Relaxed structures from a DFT study of the reaction HfCl4 → HfCl3* + Cl* (dissociative adsorption) on bare monoclinic HfO2(-111)

They can include metastable forms and reference structures, such as a clean host or a free molecule. Learned potentials proposed many of the starting structures, and made any amorphous part.

A slab (36 Hf and 72 O atoms), relaxed in r2SCAN+rVV10 with the first 36 atoms held:
108
Lattice="11.8704 0 0 -4.9449 11.0328 0 0 0 25" pbc="T T F"
O 7.925 3.174 6
O 2.319 6.852 6
O -3.286 10.529 6
O 10.59 0.415 6.448
O 4.985 4.093 6.448
O -0.62 7.771 6.448
O 4.385 0.5 6.553
O -1.22 4.177 6.553
O 5.045 7.855 6.553
O 8.164 0.628 6.949
Hf 9.442 2.306 6.904
O 2.559 4.306 6.949
Hf 3.837 5.984 6.904
O -3.046 7.983 6.949
Hf -1.768 9.662 6.904
O 1.771 1.988 7.136
O 8.036 5.665 7.136
O 2.431 9.343 7.136
Hf 3.791 2.556 7.16
Hf -1.815 6.234 7.16
Hf 4.451 9.911 7.16
Hf 6.25 0.095 7.445
Hf 0.579 0.316 7.425
Hf 0.645 3.773 7.445
Hf 6.844 3.994 7.425
Hf 6.91 7.45 7.445
Hf 1.239 7.671 7.425
O 5.826 2.099 7.943
O 0.221 5.776 7.943
O 6.486 9.454 7.943
O -0.571 2.208 8.154
O 5.695 5.886 8.154
O 0.089 9.564 8.154
O 8.513 3.061 8.492
O 2.908 6.738 8.492
O -2.697 10.416 8.492
O 3.736 2.892 9.131
O -1.869 6.569 9.131
O 4.397 10.247 9.131
O 6.636 0.182 9.497
O 1.031 3.859 9.497
O 7.296 7.537 9.497
O 0.225 0.262 9.733
O 6.49 3.94 9.733
O 0.885 7.617 9.733
Hf 5.486 2.023 10.032
Hf -0.119 5.701 10.033
Hf 6.146 9.378 10.033
O 4.215 0.43 10.199
O -1.39 4.107 10.2
O 4.875 7.785 10.2
Hf -0.287 2.239 10.274
Hf 5.978 5.916 10.274
Hf 0.373 9.594 10.274
Hf 8.539 3.538 10.5
Hf 2.934 7.216 10.5
Hf -2.671 10.893 10.5
O 9.642 1.669 10.575
O 4.037 5.347 10.575
O -1.568 9.025 10.576
Hf 8.371 0.076 10.742
Hf 2.766 3.754 10.742
Hf -2.839 7.431 10.742
O 1.762 1.838 11.041
O 8.027 5.515 11.041
O 2.422 9.193 11.041
O 7.221 1.918 11.278
O 1.615 5.595 11.278
O -3.99 9.273 11.278
O 4.516 2.885 11.644
O -1.089 6.563 11.644
O 5.176 10.241 11.644
O -0.263 2.713 12.284
O 6.002 6.391 12.284
O 0.397 10.068 12.283
O 8.822 3.569 12.621
O 3.216 7.246 12.62
O -2.389 10.924 12.621
O 8.031 0.001 12.831
O 2.426 3.679 12.831
O -3.179 7.356 12.832
Hf 7.608 2.004 13.33
Hf 2.003 5.682 13.33
Hf -3.602 9.359 13.33
Hf 1.408 1.783 13.35
Hf 7.673 5.461 13.35
Hf 2.068 9.138 13.35
O 0.217 0.111 13.642
Hf 4.462 3.22 13.615
O 6.482 3.789 13.641
Hf -1.143 6.898 13.615
O 0.877 7.466 13.642
Hf 5.122 10.575 13.615
O 5.693 1.472 13.827
O 0.088 5.149 13.827
O 6.353 8.827 13.828
Hf -1.191 3.471 13.871
Hf 5.075 7.148 13.872
Hf -0.53 10.826 13.871
O 9.471 1.6 14.224
O 3.866 5.278 14.224
O -1.739 8.955 14.224
O 3.268 1.683 14.327
O -2.338 5.361 14.327
O 3.927 9.038 14.326
O 0.328 2.603 14.775
O 6.593 6.281 14.775
O 0.987 9.958 14.775

A slab (4 Cl, 37 Hf and 72 O atoms), relaxed in r2SCAN+rVV10 with the first 36 atoms held:
113
Lattice="11.8704 0 0 -4.9449 11.0328 0 0 0 25" pbc="T T F"
O 7.925 3.174 6
O 2.319 6.852 6
O -3.286 10.529 6
O 10.59 0.415 6.448
O 4.985 4.093 6.448
O -0.62 7.771 6.448
O 4.385 0.5 6.553
O -1.22 4.177 6.553
O 5.045 7.855 6.553
O 8.164 0.628 6.949
Hf 9.442 2.306 6.904
O 2.559 4.306 6.949
Hf 3.837 5.984 6.904
O -3.046 7.983 6.949
Hf -1.768 9.662 6.904
O 1.771 1.988 7.136
O 8.036 5.665 7.136
O 2.431 9.343 7.136
Hf 3.791 2.556 7.16
Hf -1.815 6.234 7.16
Hf 4.451 9.911 7.16
Hf 6.25 0.095 7.445
Hf 0.579 0.316 7.425
Hf 0.645 3.773 7.445
Hf 6.844 3.994 7.425
Hf 6.91 7.45 7.445
Hf 1.239 7.671 7.425
O 5.826 2.099 7.943
O 0.221 5.776 7.943
O 6.486 9.454 7.943
O -0.571 2.208 8.154
O 5.695 5.886 8.154
O 0.089 9.564 8.154
O 8.513 3.061 8.492
O 2.908 6.738 8.492
O -2.697 10.416 8.492
O 3.728 2.887 9.129
O -1.868 6.567 9.13
O 4.397 10.252 9.13
O 6.634 0.178 9.496
O 1.037 3.863 9.5
O 7.293 7.535 9.503
O 0.23 0.262 9.735
O 6.49 3.947 9.728
O 0.882 7.607 9.733
Hf 5.494 2.026 10.033
Hf -0.117 5.694 10.044
Hf 6.131 9.387 10.049
O 4.216 0.424 10.216
O -1.393 4.106 10.183
O 4.877 7.778 10.217
Hf 0.355 9.592 10.245
Hf -0.274 2.248 10.271
Hf 5.981 5.92 10.29
Hf 8.531 3.534 10.505
Hf 2.941 7.17 10.476
Hf -2.676 10.883 10.497
O 9.662 1.684 10.573
O 4.032 5.348 10.55
O -1.575 9.012 10.553
Hf 8.392 0.123 10.742
Hf -2.845 7.421 10.738
Hf 2.759 3.759 10.76
O 8.022 5.513 11.048
O 2.426 9.184 10.991
O 1.775 1.822 11.052
O 7.23 1.933 11.268
O 1.628 5.601 11.315
O -3.991 9.272 11.295
O 4.51 2.919 11.61
O -1.125 6.521 11.639
O 5.171 10.252 11.65
O -0.213 2.796 12.256
O 5.993 6.333 12.324
O 0.373 9.995 12.284
O 8.793 3.57 12.629
O 3.258 7.291 12.629
O -2.336 10.877 12.623
O 8.014 0.005 12.805
O -3.188 7.346 12.841
O 2.415 3.678 12.852
Hf 2.101 9.053 13.08
Hf 7.688 5.407 13.336
Hf -3.629 9.326 13.345
Hf 1.42 1.804 13.351
Hf 7.615 1.977 13.41
Hf 2.04 5.708 13.417
O 0.832 7.508 13.409
O 0.255 0.104 13.573
O 5.634 1.358 13.585
Hf 4.478 3.171 13.581
Hf -1.141 6.9 13.602
O 6.488 3.726 13.696
Hf 5.173 10.648 13.665
O 6.299 8.805 13.827
Hf -0.584 10.814 13.823
Hf -1.166 3.493 13.851
O 0.135 5.197 13.907
O 9.622 1.62 14.039
Hf 5.099 7.055 13.968
O 3.994 5.175 14.076
O -1.718 8.944 14.242
O 3.274 1.629 14.328
O -2.318 5.342 14.297
O 3.762 9.193 14.358
O 0.344 2.606 14.759
O 6.642 6.238 14.801
O 1.162 9.899 14.821
Cl 2.762 7.113 15.912
Cl 7.358 1.321 16.033
Hf 2.713 9.835 16.065
Cl 5.128 10.515 16.429
Cl 1.922 9.494 18.236

A slab (4 Cl, 37 Hf and 72 O atoms), relaxed in r2SCAN+rVV10 with the first 36 atoms held:
113
Lattice="11.8704 0 0 -4.9449 11.0328 0 0 0 25" pbc="T T F"
O 7.924 3.174 6
O 2.319 6.852 6
O -3.286 10.529 6
O 10.59 0.416 6.448
O 4.985 4.093 6.448
O -0.62 7.771 6.448
O 4.385 0.5 6.553
O -1.22 4.177 6.553
O 5.045 7.855 6.553
O 8.164 0.628 6.949
Hf 9.442 2.306 6.904
O 2.559 4.306 6.949
Hf 3.837 5.984 6.904
O -3.046 7.983 6.949
Hf -1.768 9.662 6.904
O 1.771 1.988 7.136
O 8.036 5.665 7.136
O 2.431 9.343 7.136
Hf 3.79 2.556 7.16
Hf -1.815 6.234 7.16
Hf 4.451 9.911 7.16
Hf 6.25 0.095 7.445
Hf 0.579 0.316 7.425
Hf 0.645 3.773 7.445
Hf 6.844 3.994 7.425
Hf 6.91 7.45 7.445
Hf 1.239 7.671 7.425
O 5.826 2.098 7.943
O 0.221 5.776 7.943
O 6.486 9.454 7.943
O -0.571 2.208 8.154
O 5.695 5.886 8.154
O 0.09 9.564 8.154
O 8.513 3.06 8.492
O 2.908 6.738 8.492
O -2.697 10.416 8.492
O 3.728 2.887 9.129
O -1.868 6.567 9.13
O 4.397 10.252 9.13
O 6.634 0.178 9.496
O 1.037 3.863 9.5
O 7.293 7.535 9.503
O 0.23 0.262 9.735
O 6.49 3.947 9.728
O 0.882 7.607 9.733
Hf 5.494 2.026 10.033
Hf -0.117 5.693 10.044
Hf 6.131 9.387 10.049
O 4.217 0.424 10.216
O -1.393 4.106 10.183
O 4.877 7.778 10.217
Hf 0.355 9.593 10.245
Hf -0.274 2.247 10.271
Hf 5.981 5.919 10.291
Hf 8.531 3.535 10.505
Hf 2.941 7.171 10.476
Hf -2.676 10.883 10.497
O 9.662 1.685 10.573
O 4.032 5.348 10.55
O -1.575 9.012 10.553
Hf 8.393 0.124 10.742
Hf -2.845 7.421 10.739
Hf 2.759 3.758 10.759
O 8.022 5.513 11.049
O 2.426 9.184 10.992
O 1.776 1.822 11.052
O 7.23 1.934 11.268
O 1.628 5.602 11.315
O -3.991 9.272 11.295
O 4.51 2.918 11.61
O -1.125 6.522 11.639
O 5.171 10.253 11.65
O -0.214 2.794 12.256
O 5.993 6.332 12.325
O 0.374 9.994 12.285
O 8.793 3.57 12.629
O 3.257 7.29 12.63
O -2.335 10.877 12.623
O 8.014 0.006 12.804
O -3.188 7.346 12.841
O 2.415 3.678 12.852
Hf 2.101 9.052 13.081
Hf 7.687 5.406 13.336
Hf -3.629 9.326 13.345
Hf 1.421 1.804 13.35
Hf 7.615 1.977 13.411
Hf 2.039 5.707 13.416
O 0.833 7.507 13.414
O 0.256 0.103 13.574
O 5.634 1.358 13.586
Hf 4.478 3.171 13.581
Hf -1.141 6.9 13.602
O 6.487 3.726 13.695
Hf 5.174 10.648 13.664
O 6.299 8.804 13.826
Hf -0.583 10.813 13.824
Hf -1.166 3.493 13.851
O 0.134 5.196 13.905
O 9.623 1.62 14.038
Hf 5.1 7.056 13.97
O 3.993 5.174 14.077
O -1.719 8.943 14.241
O 3.274 1.628 14.328
O -2.318 5.342 14.297
O 3.763 9.195 14.357
O 0.345 2.606 14.758
O 6.642 6.238 14.801
O 1.162 9.899 14.824
Cl 2.77 7.117 15.914
Cl 7.361 1.322 16.034
Hf 2.717 9.836 16.066
Cl 5.132 10.516 16.428
Cl 1.946 9.496 18.243

A slab (4 Cl, 37 Hf and 72 O atoms), relaxed in r2SCAN+rVV10 with the first 36 atoms held:
113
Lattice="11.8704 0 0 -4.9449 11.0328 0 0 0 25" pbc="T T F"
O 7.925 3.174 6
O 2.319 6.852 6
O -3.286 10.529 6
O 10.59 0.415 6.448
O 4.985 4.093 6.448
O -0.62 7.771 6.448
O 4.385 0.5 6.553
O -1.22 4.177 6.553
O 5.045 7.855 6.553
O 8.164 0.628 6.949
Hf 9.442 2.306 6.904
O 2.559 4.306 6.949
Hf 3.837 5.984 6.904
O -3.046 7.983 6.949
Hf -1.768 9.662 6.904
O 1.771 1.988 7.136
O 8.036 5.665 7.136
O 2.431 9.343 7.136
Hf 3.791 2.556 7.16
Hf -1.815 6.234 7.16
Hf 4.451 9.911 7.16
Hf 6.25 0.095 7.445
Hf 0.579 0.316 7.425
Hf 0.645 3.773 7.445
Hf 6.844 3.994 7.425
Hf 6.91 7.45 7.445
Hf 1.239 7.671 7.425
O 5.826 2.099 7.943
O 0.221 5.776 7.943
O 6.486 9.454 7.943
O -0.571 2.208 8.154
O 5.695 5.886 8.154
O 0.089 9.564 8.154
O 8.513 3.061 8.492
O 2.908 6.738 8.492
O -2.697 10.416 8.492
O 3.733 2.904 9.133
O -1.876 6.589 9.143
O 4.403 10.256 9.108
O 6.626 0.176 9.485
O 1.041 3.856 9.507
O 7.307 7.524 9.5
O 0.231 0.26 9.738
O 6.507 3.968 9.735
O 0.89 7.619 9.733
Hf 5.474 2.03 10.022
Hf 6.168 9.365 10.037
Hf -0.127 5.71 10.051
O 4.212 0.431 10.22
O -1.39 4.112 10.168
O 4.868 7.779 10.172
Hf -0.269 2.235 10.275
Hf 5.981 5.937 10.278
Hf 0.365 9.603 10.265
Hf 8.545 3.563 10.491
Hf 2.933 7.18 10.473
Hf -2.688 10.86 10.52
O 9.657 1.676 10.567
O 4.04 5.349 10.579
O -1.552 9.026 10.56
Hf 8.385 0.108 10.675
Hf 2.751 3.761 10.767
Hf -2.828 7.46 10.796
O 2.434 9.182 11.014
O 1.801 1.812 11.07
O 8.028 5.551 11.111
O 7.215 1.927 11.242
O 1.619 5.611 11.316
O -3.988 9.258 11.286
O 4.529 2.907 11.632
O 5.104 10.189 11.583
O -1.095 6.562 11.656
O -0.218 2.786 12.244
O 6 6.47 12.289
O 0.445 10.092 12.291
O 8.844 3.512 12.555
O 3.191 7.265 12.625
O -2.283 10.797 12.669
O 8.033 0.018 12.77
O 2.422 3.694 12.857
O -3.085 7.483 12.973
O 0.151 0.172 13.182
Hf 2.199 9.12 13.155
Hf 7.63 2.006 13.292
Hf 7.641 5.48 13.342
Hf 1.414 1.786 13.359
Hf 2.042 5.69 13.43
Hf -3.663 9.435 13.508
Hf 5.123 10.637 13.529
Hf 4.494 3.247 13.587
O 6.522 3.797 13.627
Hf -1.151 6.793 13.677
O 0.892 7.524 13.734
O 5.737 1.458 13.834
Hf -1.196 3.45 13.824
O 0.111 5.12 13.766
O 6.325 8.896 13.825
Hf -0.535 10.899 13.835
Hf 5.069 7.181 13.903
O 3.987 5.244 14.113
O 9.484 1.592 14.182
O 3.323 1.704 14.237
O 9.488 5.239 14.209
O 3.939 9.09 14.235
O -1.17 8.864 14.457
O 0.305 2.554 14.753
O 6.606 6.338 14.774
O 1.188 9.984 14.79
Cl -3.298 10.468 15.698
Hf 0.403 8.483 15.801
Cl 2.411 6.977 16.102
Cl -1 6.557 16.379
Cl 0.018 9.739 17.734

A slab (4 Cl, 37 Hf and 72 O atoms), relaxed in r2SCAN+rVV10 with the first 36 atoms held:
113
Lattice="11.8704 0 0 -4.9449 11.0328 0 0 0 25" pbc="T T F"
O 7.925 3.174 6
O 2.319 6.852 6
O -3.286 10.529 6
O 10.59 0.415 6.448
O 4.985 4.093 6.448
O -0.62 7.771 6.448
O 4.385 0.5 6.553
O -1.22 4.177 6.553
O 5.045 7.855 6.553
O 8.164 0.628 6.949
Hf 9.442 2.306 6.904
O 2.559 4.306 6.949
Hf 3.837 5.984 6.904
O -3.046 7.983 6.949
Hf -1.768 9.662 6.904
O 1.771 1.988 7.136
O 8.036 5.665 7.136
O 2.431 9.343 7.136
Hf 3.791 2.556 7.16
Hf -1.815 6.234 7.16
Hf 4.451 9.911 7.16
Hf 6.25 0.095 7.445
Hf 0.579 0.316 7.425
Hf 0.645 3.773 7.445
Hf 6.844 3.994 7.425
Hf 6.91 7.45 7.445
Hf 1.239 7.671 7.425
O 5.826 2.099 7.943
O 0.221 5.776 7.943
O 6.486 9.454 7.943
O -0.571 2.208 8.154
O 5.695 5.886 8.154
O 0.089 9.564 8.154
O 8.513 3.061 8.492
O 2.908 6.738 8.492
O -2.697 10.416 8.492
O 3.732 2.867 9.126
O -1.872 6.562 9.128
O 4.394 10.25 9.134
O 6.635 0.179 9.505
O 1.031 3.862 9.495
O 7.293 7.533 9.501
O 0.229 0.258 9.74
O 6.49 3.931 9.728
O 0.884 7.622 9.732
Hf 5.5 2.015 10.038
Hf -0.125 5.702 10.031
Hf 6.136 9.387 10.046
O -1.396 4.108 10.194
O 4.885 7.777 10.214
O 4.221 0.422 10.259
Hf -0.276 2.242 10.267
Hf 5.983 5.906 10.268
Hf 0.35 9.603 10.3
Hf 8.536 3.521 10.504
O 4.028 5.356 10.538
Hf 2.942 7.198 10.465
O -1.591 9.017 10.539
Hf -2.673 10.875 10.513
O 9.658 1.672 10.573
Hf 2.769 3.758 10.727
Hf -2.847 7.423 10.739
Hf 8.393 0.097 10.763
O 1.78 1.822 11.041
O 8.024 5.5 11.029
O 2.424 9.196 11.01
O 7.231 1.902 11.295
O 1.623 5.622 11.273
O -3.99 9.271 11.298
O 4.531 2.944 11.6
O -1.095 6.568 11.637
O 5.164 10.231 11.652
O -0.223 2.776 12.245
O 5.971 6.281 12.304
O 0.338 9.894 12.355
O 8.776 3.567 12.629
O 3.234 7.3 12.612
O -2.368 10.89 12.68
O 2.432 3.703 12.799
O -3.245 7.308 12.811
O 3.093 10.985 12.873
Hf 2.052 9.047 13.126
Hf 1.409 1.795 13.32
Hf 7.702 5.396 13.325
Hf 2.004 5.683 13.33
Hf -3.618 9.31 13.346
Hf 7.589 1.976 13.41
O 0.222 0.098 13.537
O 5.609 1.382 13.617
Hf 4.469 3.209 13.571
Hf -1.146 6.885 13.609
O 6.479 3.736 13.705
O 0.891 7.462 13.685
Hf 5.186 10.629 13.668
Hf -1.176 3.471 13.844
O 0.12 5.143 13.828
O 6.269 8.8 13.818
Hf 5.118 7.048 13.908
O 9.594 1.608 14.023
Hf -0.646 10.867 14.021
O -1.729 8.835 14.115
O 3.249 1.749 14.243
O 3.861 5.292 14.22
O -2.323 5.337 14.305
O 3.704 9.033 14.548
O 0.327 2.586 14.743
O 6.63 6.232 14.78
O 1.257 9.996 14.813
Hf 2.776 10.086 16.025
Cl 7.358 1.504 16.125
Cl 5.211 10.694 16.353
Cl -1.218 10.786 16.374
Cl 2.273 8.7 17.806

A slab (4 Cl, 37 Hf and 72 O atoms), relaxed in r2SCAN+rVV10 with the first 36 atoms held:
113
Lattice="11.8704 0 0 -4.9449 11.0328 0 0 0 25" pbc="T T F"
O 7.925 3.174 6
O 2.319 6.852 6
O -3.286 10.529 6
O 10.59 0.415 6.448
O 4.985 4.093 6.448
O -0.62 7.771 6.448
O 4.385 0.5 6.553
O -1.22 4.177 6.553
O 5.045 7.855 6.553
O 8.164 0.628 6.949
Hf 9.442 2.306 6.904
O 2.559 4.306 6.949
Hf 3.837 5.984 6.904
O -3.046 7.983 6.949
Hf -1.768 9.662 6.904
O 1.771 1.988 7.136
O 8.036 5.665 7.136
O 2.431 9.343 7.136
Hf 3.791 2.556 7.16
Hf -1.815 6.234 7.16
Hf 4.451 9.911 7.16
Hf 6.25 0.095 7.445
Hf 0.579 0.316 7.425
Hf 0.645 3.773 7.445
Hf 6.844 3.994 7.425
Hf 6.91 7.45 7.445
Hf 1.239 7.671 7.425
O 5.826 2.099 7.943
O 0.221 5.776 7.943
O 6.486 9.454 7.943
O -0.571 2.208 8.154
O 5.695 5.886 8.154
O 0.089 9.564 8.154
O 8.513 3.061 8.492
O 2.908 6.738 8.492
O -2.697 10.416 8.492
O 3.731 2.876 9.13
O -1.868 6.579 9.123
O 4.405 10.257 9.133
O 6.635 0.185 9.503
O 1.04 3.859 9.497
O 7.292 7.545 9.5
O 0.228 0.26 9.741
O 6.488 3.936 9.729
O 0.88 7.623 9.741
Hf 5.489 2.024 10.026
Hf -0.116 5.705 10.034
Hf 6.138 9.384 10.052
O 4.214 0.425 10.233
O -1.39 4.108 10.162
O 4.873 7.78 10.193
Hf -0.276 2.245 10.27
Hf 5.981 5.917 10.268
Hf 0.351 9.616 10.305
Hf 8.546 3.547 10.49
Hf 2.936 7.181 10.47
Hf -2.676 10.883 10.516
O 9.658 1.676 10.58
O 4.035 5.343 10.55
O -1.577 9.026 10.576
Hf 8.406 0.096 10.742
Hf -2.847 7.43 10.733
Hf 2.761 3.759 10.751
O 8.024 5.516 11.011
O 2.431 9.193 10.99
O 1.771 1.825 11.05
O 7.23 1.909 11.275
O 1.618 5.607 11.288
O -3.989 9.283 11.302
O 4.528 2.901 11.625
O -1.126 6.531 11.622
O 5.164 10.218 11.673
O -0.24 2.781 12.255
O 6.007 6.373 12.281
O 0.397 10.026 12.363
O 8.818 3.592 12.588
O 3.238 7.27 12.594
O -2.369 10.911 12.689
O 2.408 3.709 12.818
O -3.227 7.334 12.811
O 3.108 11.004 12.842
Hf 2.092 9.062 13.086
Hf 1.398 1.804 13.329
Hf 7.609 1.995 13.313
Hf 7.706 5.431 13.317
Hf 2.014 5.697 13.376
Hf -3.611 9.333 13.352
O 0.851 7.503 13.468
O 0.194 0.117 13.56
Hf 4.49 3.233 13.585
O 6.507 3.757 13.625
Hf -1.148 6.902 13.585
Hf 5.144 10.612 13.701
O 5.719 1.408 13.881
Hf -1.185 3.495 13.857
O 0.123 5.176 13.877
Hf 5.111 7.075 13.898
O 6.313 8.831 13.884
Hf -0.634 10.891 14.038
O 9.5 1.657 14.121
O 3.961 5.227 14.111
O -1.697 8.858 14.098
O 3.273 1.742 14.214
O -2.329 5.346 14.302
O 3.821 8.959 14.394
O 0.316 2.596 14.753
O 6.629 6.239 14.769
O 1.352 9.897 14.895
Cl 2.499 6.916 16.189
Hf 2.682 9.343 16.156
Cl -1.247 10.767 16.363
Cl 4.691 10.763 16.428
Cl 1.898 9.805 18.305

A slab (4 Cl, 37 Hf and 72 O atoms), relaxed in r2SCAN+rVV10 with the first 36 atoms held:
113
Lattice="11.8704 0 0 -4.9449 11.0328 0 0 0 25" pbc="T T F"
O 7.924 3.174 6
O 2.319 6.852 6
O -3.286 10.529 6
O 10.59 0.416 6.448
O 4.985 4.093 6.448
O -0.62 7.771 6.448
O 4.385 0.5 6.553
O -1.22 4.177 6.553
O 5.045 7.855 6.553
O 8.164 0.628 6.949
Hf 9.442 2.306 6.904
O 2.559 4.306 6.949
Hf 3.837 5.984 6.904
O -3.046 7.983 6.949
Hf -1.768 9.662 6.904
O 1.771 1.988 7.136
O 8.036 5.665 7.136
O 2.431 9.343 7.136
Hf 3.79 2.556 7.16
Hf -1.815 6.234 7.16
Hf 4.451 9.911 7.16
Hf 6.25 0.095 7.445
Hf 0.579 0.316 7.425
Hf 0.645 3.773 7.445
Hf 6.844 3.994 7.425
Hf 6.91 7.45 7.445
Hf 1.239 7.671 7.425
O 5.826 2.098 7.943
O 0.221 5.776 7.943
O 6.486 9.454 7.943
O -0.571 2.208 8.154
O 5.695 5.886 8.154
O 0.09 9.564 8.154
O 8.513 3.06 8.492
O 2.908 6.738 8.492
O -2.697 10.416 8.492
O 3.733 2.904 9.133
O -1.876 6.589 9.143
O 4.403 10.256 9.108
O 6.627 0.176 9.486
O 1.041 3.856 9.507
O 7.307 7.525 9.5
O 0.231 0.26 9.738
O 6.507 3.968 9.735
O 0.89 7.619 9.733
Hf 5.474 2.03 10.022
Hf 6.168 9.365 10.037
Hf -0.127 5.71 10.052
O 4.212 0.431 10.22
O -1.39 4.112 10.168
O 4.868 7.779 10.172
Hf -0.268 2.235 10.274
Hf 5.982 5.937 10.279
Hf 0.365 9.603 10.265
Hf 8.546 3.563 10.491
Hf 2.933 7.18 10.474
Hf -2.688 10.86 10.52
O 9.658 1.677 10.567
O 4.04 5.349 10.579
O -1.552 9.026 10.56
Hf 8.385 0.108 10.675
Hf 2.751 3.762 10.767
Hf -2.828 7.46 10.796
O 2.434 9.182 11.014
O 1.802 1.812 11.07
O 8.028 5.551 11.111
O 7.215 1.927 11.243
O 1.619 5.611 11.316
O -3.988 9.258 11.286
O 4.529 2.907 11.632
O 5.104 10.189 11.584
O -1.095 6.562 11.656
O -0.218 2.786 12.244
O 6 6.47 12.289
O 0.445 10.092 12.291
O 8.844 3.512 12.555
O 3.192 7.265 12.625
O -2.283 10.797 12.67
O 8.034 0.018 12.77
O 2.423 3.695 12.857
O -3.085 7.483 12.973
O 0.151 0.172 13.183
Hf 2.199 9.12 13.155
Hf 7.63 2.006 13.292
Hf 7.641 5.48 13.342
Hf 1.414 1.786 13.359
Hf 2.043 5.69 13.431
Hf -3.663 9.435 13.509
Hf 5.123 10.637 13.529
Hf 4.495 3.247 13.587
O 6.522 3.797 13.626
Hf -1.151 6.793 13.677
O 0.891 7.525 13.733
O 5.738 1.458 13.835
Hf -1.196 3.45 13.824
O 0.111 5.121 13.766
O 6.325 8.896 13.825
Hf -0.535 10.899 13.835
Hf 5.069 7.181 13.903
O 3.987 5.244 14.113
O 9.485 1.592 14.182
O 3.323 1.705 14.237
O 9.489 5.239 14.209
O 3.939 9.09 14.235
O -1.171 8.865 14.456
O 0.306 2.554 14.753
O 6.607 6.339 14.774
O 1.188 9.984 14.791
Cl -3.3 10.467 15.699
Hf 0.402 8.483 15.801
Cl 2.408 6.975 16.101
Cl -1.001 6.558 16.379
Cl 0.016 9.741 17.733
